Relaxed structures from a DFT study of interstitial H at the coincidence interface of RuAl(110) with Ta-terminated WC-type TaN(0001)

They can include metastable forms and reference structures, such as a clean host or a free molecule. Learned potentials proposed many of the starting structures, and made any amorphous part.

A periodic cell (Al72HN60Ru72Ta80), relaxed in r2SCAN with the first 64 atoms held:
285
Lattice="5.9655 8.4365 0 -11.931 8.4365 0 0.6049 -0.4314 24.0188" pbc="T T T"
Ru -0.198 3.877 0.05
Ru 2.674 3.873 0.046
Ru -9.371 7.977 0.029
Ru 2.785 8.096 0.05
Ru 5.657 8.091 0.046
Ru -6.388 12.195 0.029
Ru -3.021 3.96 0.136
Ru -6.536 7.944 0.085
Ru -0.039 8.178 0.136
Ru -3.553 12.163 0.085
Al -7.869 5.762 0.229
Al -4.887 9.981 0.229
Al 1.196 1.733 0.281
Al -4.742 5.963 0.293
Al 4.179 5.951 0.281
Al -1.648 6.105 0.28
Al -1.759 10.181 0.293
Al 1.334 10.323 0.28
Al -1.744 1.773 0.514
Al 1.239 5.992 0.514
Al -7.832 10.123 0.498
Al -4.849 14.341 0.498
N -7.121 5.087 20.329
N -4.138 9.305 20.329
N 0.288 2.91 20.411
N 2.993 4.179 20.408
N -2.124 4.574 20.388
N 0.577 5.854 20.417
N -4.454 6.329 20.361
N -9.497 6.762 20.38
N 3.271 7.128 20.411
N -1.829 7.568 20.38
N -6.803 8.029 20.374
N 5.976 8.397 20.408
N 0.858 8.792 20.388
N -9.223 9.69 20.395
N 3.56 10.072 20.417
N -1.472 10.547 20.361
N -6.514 10.981 20.38
N 1.154 11.786 20.38
N -3.82 12.247 20.374
N -6.24 13.908 20.395
Ta -5.48 4.962 21.841
Ta -7.744 6.663 21.811
Ta -5.074 7.925 21.828
Ta -2.498 9.18 21.841
Ta -4.761 10.881 21.811
Ta -2.091 12.143 21.828
Ta -0.699 1.495 21.908
Ta 2.005 2.802 21.868
Ta -3.192 3.158 21.86
Ta -0.463 4.375 21.855
Ta 2.284 5.713 21.908
Ta -2.798 6.119 21.855
Ta 4.987 7.02 21.868
Ta -0.21 7.376 21.86
Ta -10.173 8.265 21.854
Ta 2.52 8.593 21.855
Ta -7.499 9.578 21.879
Ta 0.185 10.337 21.855
Ta -7.19 12.484 21.854
Ta -4.517 13.796 21.879
Ru -2.602 7.623 24.012
Ru 0.381 11.841 24.012
Al -4.74 3.883 2.288
Ru -6.282 5.934 2.281
Ru -3.242 5.974 2.319
Al -10.757 8.018 2.332
Al -4.775 8.024 2.268
Al -1.757 8.101 2.288
Ru -6.263 10.118 2.335
Ru -3.299 10.152 2.281
Ru -0.26 10.192 2.319
Al -7.773 12.237 2.333
Al -1.793 12.242 2.268
Ru -3.281 14.336 2.335
Ru -0.244 1.74 2.409
Al -1.72 3.864 2.389
Al 1.21 3.88 2.356
Ru -0.288 5.99 2.384
Ru 2.739 5.958 2.409
Al -7.817 8.031 2.36
Al 1.263 8.082 2.389
Al 4.194 8.098 2.355
Ru -9.308 10.165 2.39
Ru 2.694 10.209 2.385
Al -4.834 12.249 2.361
Ru -6.325 14.382 2.39
Al -7.751 5.934 4.446
Al -4.768 5.945 4.431
Ru -9.263 8.046 4.434
Ru -6.252 8.039 4.409
Ru -3.272 8.055 4.411
Ru -0.287 8.072 4.45
Al -4.768 10.152 4.447
Al -1.785 10.163 4.431
Ru -6.28 12.265 4.434
Ru -3.27 12.257 4.409
Ru -0.289 12.274 4.411
Al -1.775 1.748 4.511
Al 1.191 1.741 4.537
Ru 2.692 3.844 4.458
Ru -3.269 3.854 4.451
Ru -0.289 3.861 4.479
Al -1.783 5.964 4.501
Al 1.208 5.966 4.51
Al 4.174 5.959 4.536
Ru 2.696 8.08 4.478
Ru 5.675 8.062 4.459
Al -7.753 10.151 4.461
Al 1.2 10.182 4.502
Al -4.77 14.369 4.461
Al -4.767 3.829 6.549
Al -7.754 8.047 6.486
Al -4.77 8.042 6.528
Al -1.787 8.046 6.549
Al -4.769 12.265 6.487
Al -1.789 12.261 6.525
Ru -0.298 1.753 6.62
Al -1.79 3.856 6.604
Al 1.2 3.855 6.566
Ru -6.267 5.931 6.55
Ru -3.285 5.941 6.586
Ru -0.286 5.962 6.622
Ru 2.685 5.97 6.619
Al -10.724 8.072 6.552
Al 1.198 8.074 6.596
Al 4.183 8.074 6.566
Ru -3.284 10.147 6.55
Ru -9.22 10.178 6.581
Ru -6.26 10.155 6.562
Ru -0.303 10.159 6.586
Ru 2.697 10.182 6.623
Al -7.741 12.29 6.55
Ru -6.237 14.397 6.581
Ru -3.278 14.374 6.562
Al -4.841 5.923 8.643
Ru -6.325 8.047 8.621
Ru -9.188 8.056 8.63
Al -1.856 10.14 8.645
Ru -6.206 12.276 8.626
Ru -3.339 12.265 8.621
Al 1.265 1.753 8.662
Ru -3.304 3.839 8.745
Ru -0.263 3.873 8.724
Ru 2.695 3.88 8.666
Al -7.765 5.903 8.671
Al -1.793 5.92 8.743
Al 4.249 5.972 8.662
Ru -3.283 8.005 8.678
Ru -0.313 8.056 8.729
Ru 2.72 8.091 8.723
Ru 5.678 8.099 8.668
Al -4.781 10.123 8.67
Al 1.19 10.141 8.744
Al -7.732 10.204 8.687
Ru -0.3 12.225 8.666
Al -4.748 14.421 8.686
Al -1.764 1.779 8.761
Al 1.22 5.995 8.761
Al -4.863 8.017 10.508
Al -10.689 8.103 10.529
Al -1.865 12.233 10.509
Al -7.706 12.321 10.528
Al -1.764 3.863 10.744
Al -7.743 8.058 10.745
Al 1.216 8.082 10.738
Al -4.763 12.28 10.738
Al -4.891 3.65 10.783
Al 1.341 3.998 10.766
Al -1.863 7.877 10.756
Al 4.318 8.219 10.767
Ru -0.042 1.862 10.916
Ru -3.556 5.825 10.925
Ru 2.942 6.079 10.912
Ru -0.567 10.064 10.925
Ru -6.387 5.855 10.985
Ru -0.22 5.946 11.041
Ru -3.402 10.098 10.977
Ru -9.145 10.199 10.99
Ru -6.27 10.203 10.976
Ru 2.753 10.166 11.04
Ru -6.162 14.42 10.989
Ru -3.288 14.417 10.981
H -3.369 7.786 12.555
Ta -2.118 12.121 13.146
Ta -7.263 12.473 13.15
Ta -0.801 1.463 13.212
Ta 1.921 2.693 13.209
Ta -3.089 3.25 13.211
Ta -0.403 4.413 13.205
Ta -5.351 4.973 13.219
Ta 2.182 5.686 13.209
Ta -2.657 6.166 13.223
Ta -7.796 6.584 13.182
Ta 4.905 6.91 13.209
Ta -0.104 7.481 13.21
Ta -5.163 7.901 13.168
Ta -10.25 8.253 13.153
Ta 2.572 8.637 13.205
Ta -2.333 9.228 13.226
Ta -7.551 9.566 13.176
Ta 0.309 10.446 13.208
Ta -4.8 10.805 13.177
Ta -4.562 13.78 13.176
N -7.106 5.082 14.648
N -6.835 8.014 14.636
N -4.127 9.301 14.648
N -6.551 10.941 14.636
N -3.85 12.232 14.635
N -6.273 13.886 14.648
N -3.569 15.156 14.64
N 0.262 2.879 14.684
N -4.732 3.39 14.711
N 2.964 4.169 14.652
N -2.068 4.624 14.692
N 0.558 5.867 14.682
N -4.417 6.337 14.66
N 3.244 7.099 14.681
N -1.754 7.608 14.702
N 5.946 8.386 14.655
N 0.917 8.846 14.69
N -9.258 9.668 14.65
N 3.54 10.084 14.686
N -1.426 10.565 14.659
Ta -0.706 1.5 16.101
Ta 1.981 2.775 16.088
Ta -3.07 3.213 16.103
Ta -0.398 4.46 16.101
Ta -5.443 4.925 16.087
Ta 2.277 5.719 16.099
Ta -2.761 6.181 16.096
Ta -7.838 6.609 16.065
Ta 4.963 6.992 16.088
Ta -0.088 7.433 16.099
Ta -5.144 7.882 16.058
Ta -10.243 8.265 16.064
Ta 2.584 8.678 16.101
Ta -2.46 9.145 16.086
Ta -7.549 9.547 16.069
Ta 0.224 10.401 16.095
Ta -4.853 10.828 16.062
Ta -2.161 12.102 16.055
Ta -7.261 12.483 16.063
Ta -4.565 13.763 16.069
N 0.294 2.91 17.542
N 2.986 4.185 17.533
N -2.083 4.612 17.538
N -7.141 5.062 17.504
N 0.597 5.867 17.542
N -4.456 6.33 17.515
N 3.277 7.128 17.542
N -1.78 7.579 17.529
N -6.839 8.018 17.506
N 5.968 8.403 17.534
N 0.899 8.83 17.537
N -4.158 9.28 17.502
N -9.237 9.676 17.522
N 3.58 10.084 17.544
N -1.474 10.548 17.514
N -6.552 10.956 17.51
N 1.204 11.797 17.532
N -3.855 12.236 17.505
N -6.254 13.894 17.521
N -3.569 15.174 17.511
Ta -7.831 6.616 18.94
Ta -5.145 7.881 18.943
Ta -4.848 10.834 18.939
Ta -2.162 12.099 18.942
Ta -0.701 1.505 18.997
Ta 1.992 2.781 18.976
Ta -3.088 3.194 18.978
Ta -0.405 4.459 18.983
Ta -5.451 4.919 18.954
Ta 2.282 5.724 18.996
Ta -2.779 6.162 18.967
Ta 4.975 6.999 18.976
Ta -0.106 7.412 18.977
Ta -10.228 8.283 18.965
Ta 2.577 8.677 18.983
Ta -2.468 9.137 18.953
Ta -7.534 9.562 18.968
Ta 0.203 10.38 18.967
Ta -7.246 12.501 18.964
Ta -4.552 13.78 18.968

A periodic cell (Al72HN60Ru72Ta80), relaxed in r2SCAN with the first 64 atoms held:
285
Lattice="5.9655 8.4365 0 -11.931 8.4365 0 0.6049 -0.4314 24.0188" pbc="T T T"
Ru -0.198 3.877 0.05
Ru 2.674 3.873 0.046
Ru -9.371 7.977 0.029
Ru 2.785 8.096 0.05
Ru 5.657 8.091 0.046
Ru -6.388 12.195 0.029
Ru -3.021 3.96 0.136
Ru -6.536 7.944 0.085
Ru -0.039 8.178 0.136
Ru -3.553 12.163 0.085
Al -7.869 5.762 0.229
Al -4.887 9.981 0.229
Al 1.196 1.733 0.281
Al -4.742 5.963 0.293
Al 4.179 5.951 0.281
Al -1.648 6.105 0.28
Al -1.759 10.181 0.293
Al 1.334 10.323 0.28
Al -1.744 1.773 0.514
Al 1.239 5.992 0.514
Al -7.832 10.123 0.498
Al -4.849 14.341 0.498
N -7.121 5.087 20.329
N -4.138 9.305 20.329
N 0.288 2.91 20.411
N 2.993 4.179 20.408
N -2.124 4.574 20.388
N 0.577 5.854 20.417
N -4.454 6.329 20.361
N -9.497 6.762 20.38
N 3.271 7.128 20.411
N -1.829 7.568 20.38
N -6.803 8.029 20.374
N 5.976 8.397 20.408
N 0.858 8.792 20.388
N -9.223 9.69 20.395
N 3.56 10.072 20.417
N -1.472 10.547 20.361
N -6.514 10.981 20.38
N 1.154 11.786 20.38
N -3.82 12.247 20.374
N -6.24 13.908 20.395
Ta -5.48 4.962 21.841
Ta -7.744 6.663 21.811
Ta -5.074 7.925 21.828
Ta -2.498 9.18 21.841
Ta -4.761 10.881 21.811
Ta -2.091 12.143 21.828
Ta -0.699 1.495 21.908
Ta 2.005 2.802 21.868
Ta -3.192 3.158 21.86
Ta -0.463 4.375 21.855
Ta 2.284 5.713 21.908
Ta -2.798 6.119 21.855
Ta 4.987 7.02 21.868
Ta -0.21 7.376 21.86
Ta -10.173 8.265 21.854
Ta 2.52 8.593 21.855
Ta -7.499 9.578 21.879
Ta 0.185 10.337 21.855
Ta -7.19 12.484 21.854
Ta -4.517 13.796 21.879
Ru -2.602 7.623 24.012
Ru 0.381 11.841 24.012
Al -4.737 3.882 2.287
Ru -6.28 5.933 2.281
Ru -3.24 5.973 2.318
Al -10.754 8.018 2.333
Al -4.773 8.023 2.266
Al -1.753 8.1 2.286
Ru -6.262 10.117 2.334
Ru -3.297 10.151 2.281
Ru -0.257 10.192 2.318
Al -7.771 12.236 2.333
Al -1.79 12.242 2.267
Ru -3.279 14.335 2.334
Ru -0.243 1.739 2.409
Al -1.717 3.863 2.389
Al 1.212 3.879 2.356
Ru -0.286 5.989 2.385
Ru 2.74 5.958 2.409
Al -7.815 8.031 2.36
Al 1.266 8.081 2.388
Al 4.195 8.098 2.356
Ru -9.307 10.164 2.39
Ru 2.696 10.208 2.385
Al -4.832 12.249 2.361
Ru -6.324 14.382 2.39
Ru -3.265 3.852 4.45
Al -7.745 5.933 4.444
Al -4.762 5.944 4.428
Ru -9.259 8.046 4.433
Ru -6.248 8.039 4.407
Ru -3.265 8.054 4.406
Ru -0.282 8.07 4.449
Al -4.763 10.151 4.445
Al -1.78 10.163 4.429
Ru -6.276 12.264 4.434
Ru -3.265 12.257 4.408
Ru -0.285 12.272 4.409
Al -1.772 1.746 4.511
Al 1.194 1.739 4.536
Ru 2.696 3.843 4.459
Ru -0.284 3.86 4.48
Al -1.778 5.962 4.501
Al 1.211 5.964 4.512
Al 4.177 5.958 4.537
Ru 2.699 8.078 4.48
Ru 5.678 8.061 4.459
Al -7.748 10.15 4.46
Al 1.205 10.18 4.501
Al -4.766 14.369 4.46
Al -4.761 3.825 6.546
Ru -6.258 5.929 6.547
Al -7.746 8.046 6.484
Al -4.756 8.042 6.514
Al -1.778 8.045 6.544
Ru -3.275 10.149 6.549
Al -4.762 12.265 6.486
Al -1.78 12.26 6.525
Ru -0.293 1.749 6.62
Al -1.783 3.851 6.602
Al 1.205 3.852 6.568
Ru -3.278 5.937 6.585
Ru -0.282 5.959 6.625
Ru 2.689 5.967 6.62
Al -10.719 8.07 6.551
Al 1.2 8.07 6.602
Al 4.188 8.07 6.569
Ru -9.214 10.176 6.579
Ru -6.252 10.155 6.56
Ru -0.296 10.156 6.586
Ru 2.701 10.177 6.624
Al -7.736 12.289 6.551
Ru -6.231 14.395 6.581
Ru -3.269 14.373 6.559
Al -4.828 5.915 8.643
Ru -6.294 8.044 8.601
Ru -9.179 8.054 8.626
Al -1.848 10.138 8.644
Ru -6.197 12.273 8.627
Ru -3.328 12.265 8.621
Al 1.272 1.748 8.661
Ru -3.297 3.829 8.74
Ru -0.259 3.866 8.726
Ru 2.702 3.875 8.668
Al -7.752 5.903 8.666
Al -1.79 5.913 8.747
Al 4.253 5.967 8.662
Ru -3.269 8.004 8.664
Ru -0.315 8.049 8.74
Ru 2.724 8.086 8.725
Ru 5.687 8.093 8.673
Al -4.767 10.124 8.668
Al 1.191 10.133 8.747
Al -7.722 10.199 8.682
Ru -0.29 12.222 8.666
Al -4.74 14.419 8.683
Al -1.758 1.772 8.762
Al 1.224 5.991 8.762
Al -4.828 8.012 10.506
Al -10.673 8.099 10.533
Al -1.854 12.232 10.509
Al -7.698 12.315 10.526
Al -1.763 3.856 10.742
Al -7.686 8.055 10.68
Al 1.218 8.075 10.741
Al -4.748 12.279 10.737
Al -4.878 3.645 10.785
Al 1.339 3.994 10.766
Al -1.898 7.867 10.785
Al 4.322 8.213 10.765
Ru -0.036 1.854 10.916
Ru -3.548 5.834 10.929
Ru 2.947 6.073 10.918
Ru -0.566 10.056 10.929
Ru -6.373 5.856 10.98
Ru -0.222 5.942 11.042
Ru -3.393 10.081 10.986
Ru -9.144 10.202 10.983
Ru -6.256 10.203 10.973
Ru 2.76 10.158 11.044
Ru -6.157 14.415 10.988
Ru -3.282 14.414 10.973
H -8.535 8.138 12.63
Ta -5.111 7.896 13.146
Ta -2.124 12.105 13.146
Ta -7.267 12.479 13.148
Ta -0.824 1.478 13.205
Ta 1.919 2.689 13.207
Ta -3.093 3.267 13.212
Ta -0.414 4.426 13.205
Ta -5.343 4.966 13.222
Ta 2.169 5.684 13.209
Ta -2.683 6.228 13.208
Ta -7.756 6.535 13.188
Ta 4.889 6.906 13.207
Ta -0.111 7.484 13.212
Ta -10.324 8.26 13.182
Ta 2.564 8.642 13.206
Ta -2.372 9.186 13.221
Ta -7.501 9.603 13.187
Ta 0.298 10.443 13.209
Ta -4.792 10.809 13.18
Ta -4.56 13.782 13.175
N 2.958 4.168 14.649
N -7.107 5.077 14.65
N -6.833 8.013 14.634
N -4.125 9.298 14.646
N -6.55 10.94 14.636
N -3.852 12.233 14.637
N -6.277 13.886 14.647
N -3.576 15.155 14.642
N 0.256 2.884 14.679
N -4.735 3.39 14.713
N -2.07 4.631 14.693
N 0.552 5.87 14.686
N -4.413 6.341 14.654
N 3.237 7.099 14.681
N -1.753 7.609 14.712
N 5.936 8.388 14.652
N 0.911 8.847 14.694
N -9.264 9.671 14.653
N 3.532 10.088 14.688
N -1.432 10.556 14.657
Ta -0.711 1.504 16.099
Ta 1.977 2.776 16.088
Ta -3.073 3.217 16.103
Ta -0.402 4.462 16.101
Ta -5.443 4.926 16.087
Ta 2.273 5.719 16.099
Ta -2.762 6.183 16.095
Ta -7.839 6.608 16.066
Ta 4.957 6.992 16.088
Ta -0.09 7.434 16.103
Ta -5.144 7.881 16.054
Ta -10.248 8.265 16.069
Ta 2.58 8.679 16.102
Ta -2.462 9.144 16.087
Ta -7.551 9.546 16.071
Ta 0.22 10.401 16.095
Ta -4.854 10.827 16.064
Ta -2.162 12.097 16.055
Ta -7.263 12.485 16.062
Ta -4.568 13.763 16.069
N 0.292 2.91 17.541
N 2.984 4.185 17.532
N -2.085 4.613 17.539
N -7.143 5.061 17.503
N 0.595 5.867 17.544
N -4.458 6.33 17.515
N 3.275 7.128 17.542
N -1.781 7.579 17.532
N -6.841 8.017 17.504
N 5.965 8.404 17.534
N 0.897 8.831 17.539
N -4.16 9.28 17.503
N -9.238 9.676 17.521
N 3.578 10.086 17.544
N -1.475 10.548 17.515
N -6.554 10.956 17.509
N 1.202 11.797 17.532
N -3.857 12.236 17.505
N -6.256 13.894 17.52
N -3.571 15.174 17.511
Ta -7.832 6.616 18.94
Ta -5.146 7.881 18.942
Ta -4.849 10.834 18.939
Ta -2.163 12.099 18.942
Ta -0.702 1.505 18.997
Ta 1.991 2.781 18.976
Ta -3.089 3.194 18.978
Ta -0.406 4.46 18.983
Ta -5.452 4.919 18.954
Ta 2.281 5.724 18.996
Ta -2.78 6.163 18.967
Ta 4.973 6.999 18.976
Ta -0.106 7.413 18.978
Ta -10.23 8.283 18.965
Ta 2.576 8.678 18.983
Ta -2.469 9.137 18.954
Ta -7.535 9.562 18.968
Ta 0.202 10.38 18.967
Ta -7.247 12.501 18.964
Ta -4.553 13.78 18.968

A periodic cell (Al72HN60Ru72Ta80), relaxed in r2SCAN with the first 64 atoms held:
285
Lattice="5.9655 8.4365 0 -11.931 8.4365 0 0.6049 -0.4314 24.0188" pbc="T T T"
Ru -0.198 3.877 0.05
Ru 2.674 3.873 0.046
Ru -9.371 7.977 0.029
Ru 2.785 8.096 0.05
Ru 5.657 8.091 0.046
Ru -6.388 12.195 0.029
Ru -3.021 3.96 0.136
Ru -6.536 7.944 0.085
Ru -0.039 8.178 0.136
Ru -3.553 12.163 0.085
Al -7.869 5.762 0.229
Al -4.887 9.981 0.229
Al 1.196 1.733 0.281
Al -4.742 5.963 0.293
Al 4.179 5.951 0.281
Al -1.648 6.105 0.28
Al -1.759 10.181 0.293
Al 1.334 10.323 0.28
Al -1.744 1.773 0.514
Al 1.239 5.992 0.514
Al -7.832 10.123 0.498
Al -4.849 14.341 0.498
N -7.121 5.087 20.329
N -4.138 9.305 20.329
N 0.288 2.91 20.411
N 2.993 4.179 20.408
N -2.124 4.574 20.388
N 0.577 5.854 20.417
N -4.454 6.329 20.361
N -9.497 6.762 20.38
N 3.271 7.128 20.411
N -1.829 7.568 20.38
N -6.803 8.029 20.374
N 5.976 8.397 20.408
N 0.858 8.792 20.388
N -9.223 9.69 20.395
N 3.56 10.072 20.417
N -1.472 10.547 20.361
N -6.514 10.981 20.38
N 1.154 11.786 20.38
N -3.82 12.247 20.374
N -6.24 13.908 20.395
Ta -5.48 4.962 21.841
Ta -7.744 6.663 21.811
Ta -5.074 7.925 21.828
Ta -2.498 9.18 21.841
Ta -4.761 10.881 21.811
Ta -2.091 12.143 21.828
Ta -0.699 1.495 21.908
Ta 2.005 2.802 21.868
Ta -3.192 3.158 21.86
Ta -0.463 4.375 21.855
Ta 2.284 5.713 21.908
Ta -2.798 6.119 21.855
Ta 4.987 7.02 21.868
Ta -0.21 7.376 21.86
Ta -10.173 8.265 21.854
Ta 2.52 8.593 21.855
Ta -7.499 9.578 21.879
Ta 0.185 10.337 21.855
Ta -7.19 12.484 21.854
Ta -4.517 13.796 21.879
Ru -2.602 7.623 24.012
Ru 0.381 11.841 24.012
Al -4.74 3.882 2.288
Ru -6.283 5.933 2.281
Ru -3.243 5.973 2.318
Al -10.757 8.017 2.332
Al -4.776 8.023 2.267
Al -1.758 8.1 2.287
Ru -6.264 10.117 2.335
Ru -3.3 10.151 2.281
Ru -0.261 10.192 2.318
Al -7.774 12.235 2.333
Al -1.794 12.241 2.267
Ru -3.281 14.335 2.335
Ru -0.245 1.739 2.409
Al -1.721 3.863 2.388
Al 1.209 3.88 2.355
Ru -0.289 5.99 2.384
Ru 2.738 5.957 2.409
Al -7.818 8.03 2.36
Al 1.262 8.081 2.388
Al 4.192 8.098 2.355
Ru -9.309 10.163 2.389
Ru 2.693 10.208 2.384
Al -4.835 12.249 2.361
Ru -6.327 14.381 2.39
Ru -3.271 3.852 4.449
Al -7.751 5.933 4.446
Al -4.769 5.943 4.43
Ru -9.264 8.045 4.433
Ru -6.253 8.038 4.408
Ru -3.273 8.053 4.41
Ru -0.289 8.07 4.449
Al -4.768 10.15 4.446
Al -1.787 10.162 4.431
Ru -6.28 12.263 4.434
Ru -3.271 12.256 4.409
Ru -0.292 12.272 4.41
Al -1.778 1.745 4.508
Al 1.189 1.739 4.535
Ru 2.69 3.842 4.458
Ru -0.29 3.86 4.478
Al -1.785 5.962 4.501
Al 1.205 5.963 4.51
Al 4.171 5.957 4.536
Ru 2.692 8.077 4.478
Ru 5.673 8.06 4.457
Al -7.753 10.149 4.46
Al 1.197 10.18 4.5
Al -4.771 14.367 4.46
Al -4.771 3.826 6.545
Al -7.75 8.046 6.483
Al -4.772 8.041 6.525
Al -1.787 8.044 6.547
Al -10.727 8.069 6.549
Al -4.769 12.264 6.488
Al -1.79 12.259 6.526
Ru -0.302 1.749 6.614
Al -1.792 3.852 6.599
Al 1.197 3.852 6.565
Ru -6.268 5.928 6.55
Ru -3.289 5.938 6.586
Ru -0.29 5.959 6.622
Ru 2.681 5.967 6.619
Al 1.189 8.07 6.599
Al 4.18 8.07 6.564
Ru -3.285 10.147 6.551
Ru -9.222 10.176 6.578
Ru -6.26 10.155 6.562
Ru -0.306 10.156 6.587
Ru 2.69 10.177 6.62
Al -7.744 12.287 6.551
Ru -6.24 14.393 6.58
Ru -3.277 14.373 6.561
Al -4.843 5.92 8.645
Ru -9.185 8.049 8.621
Ru -6.322 8.043 8.622
Al -1.859 10.137 8.646
Ru -6.208 12.27 8.63
Ru -3.339 12.261 8.624
Al 1.266 1.746 8.656
Al -1.78 1.773 8.749
Ru -3.311 3.835 8.737
Ru -0.271 3.867 8.717
Ru 2.692 3.873 8.668
Al -7.764 5.898 8.671
Al -1.799 5.917 8.744
Al 4.245 5.965 8.661
Ru -3.283 8.004 8.668
Ru -0.324 8.051 8.741
Ru 2.71 8.083 8.718
Ru 5.672 8.094 8.664
Al -4.782 10.119 8.672
Al 1.184 10.134 8.747
Al -7.733 10.198 8.685
Ru -0.3 12.221 8.668
Al -4.75 14.413 8.681
Al 1.211 5.989 8.76
Al -4.847 8.013 10.511
Al -10.683 8.074 10.508
Al -1.863 12.229 10.512
Al -7.711 12.314 10.53
Al -1.78 3.871 10.737
Al -7.743 8.056 10.74
Al 1.214 8.078 10.74
Al -4.76 12.273 10.739
Al -4.89 3.648 10.787
Al 1.326 3.988 10.761
Al -1.907 7.867 10.785
Al 4.297 8.201 10.756
Ru -0.096 1.856 10.855
Ru -3.56 5.84 10.929
Ru 2.933 6.067 10.909
Ru -0.575 10.055 10.93
Ru -6.387 5.862 10.988
Ru -0.229 5.943 11.042
Ru -3.405 10.078 10.989
Ru -9.151 10.19 10.977
Ru -6.271 10.197 10.981
Ru 2.756 10.163 11.045
Ru -6.166 14.415 10.992
Ru -3.287 14.409 10.985
H 0.902 1.343 12.341
Ta -5.107 7.896 13.149
Ta -2.123 12.111 13.15
Ta -0.835 1.471 13.22
Ta 1.959 2.739 13.233
Ta -3.095 3.272 13.21
Ta -0.412 4.427 13.206
Ta -5.354 4.972 13.222
Ta 2.181 5.695 13.21
Ta -2.686 6.228 13.206
Ta -7.776 6.58 13.182
Ta 4.907 6.913 13.208
Ta -0.111 7.482 13.21
Ta -10.22 8.218 13.16
Ta 2.565 8.642 13.205
Ta -2.372 9.189 13.222
Ta -7.538 9.562 13.176
Ta 0.297 10.444 13.208
Ta -4.8 10.801 13.181
Ta -7.257 12.473 13.152
Ta -4.561 13.77 13.177
N -6.831 8.014 14.638
N 5.946 8.388 14.65
N -4.124 9.299 14.649
N -6.548 10.939 14.638
N -3.85 12.229 14.639
N -6.272 13.887 14.648
N -3.564 15.157 14.636
N 0.265 2.884 14.678
N -4.735 3.391 14.711
N 2.965 4.168 14.653
N -2.067 4.63 14.69
N -7.106 5.079 14.65
N 0.555 5.87 14.683
N -4.413 6.341 14.656
N 3.244 7.101 14.68
N -1.752 7.609 14.711
N 0.913 8.847 14.692
N -9.251 9.667 14.652
N 3.537 10.089 14.681
N -1.431 10.558 14.657
Ta -0.705 1.502 16.099
Ta 1.982 2.774 16.094
Ta -3.071 3.217 16.102
Ta -0.398 4.461 16.1
Ta -5.442 4.926 16.087
Ta 2.277 5.721 16.099
Ta -2.76 6.183 16.094
Ta -7.834 6.609 16.065
Ta 4.964 6.994 16.087
Ta -0.088 7.435 16.102
Ta -5.142 7.881 16.056
Ta -10.242 8.266 16.066
Ta 2.583 8.679 16.101
Ta -2.46 9.144 16.087
Ta -7.545 9.546 16.07
Ta 0.222 10.401 16.094
Ta -4.852 10.827 16.065
Ta -2.16 12.099 16.056
Ta -7.258 12.484 16.064
Ta -4.564 13.763 16.069
N 0.295 2.909 17.541
N 2.986 4.186 17.534
N -2.083 4.613 17.537
N -7.14 5.061 17.504
N 0.598 5.867 17.543
N -4.456 6.33 17.515
N -9.534 6.738 17.511
N 3.277 7.129 17.541
N -1.779 7.579 17.532
N -6.838 8.018 17.506
N 5.969 8.404 17.532
N 0.9 8.831 17.538
N -4.158 9.28 17.504
N -9.236 9.676 17.522
N 3.581 10.086 17.542
N -1.473 10.548 17.515
N -6.551 10.956 17.511
N 1.204 11.797 17.532
N -3.855 12.236 17.506
N -6.253 13.895 17.521
Ta -7.831 6.616 18.94
Ta -5.144 7.881 18.943
Ta -4.848 10.834 18.94
Ta -2.162 12.099 18.943
Ta -0.701 1.505 18.996
Ta 1.992 2.781 18.977
Ta -3.088 3.194 18.977
Ta -0.405 4.459 18.983
Ta -5.451 4.919 18.954
Ta 2.282 5.724 18.997
Ta -2.779 6.162 18.966
Ta 4.975 7 18.976
Ta -0.105 7.413 18.977
Ta -10.228 8.283 18.965
Ta 2.578 8.678 18.983
Ta -2.468 9.137 18.954
Ta -7.534 9.562 18.968
Ta 0.203 10.381 18.967
Ta -7.245 12.502 18.965
Ta -4.551 13.78 18.968
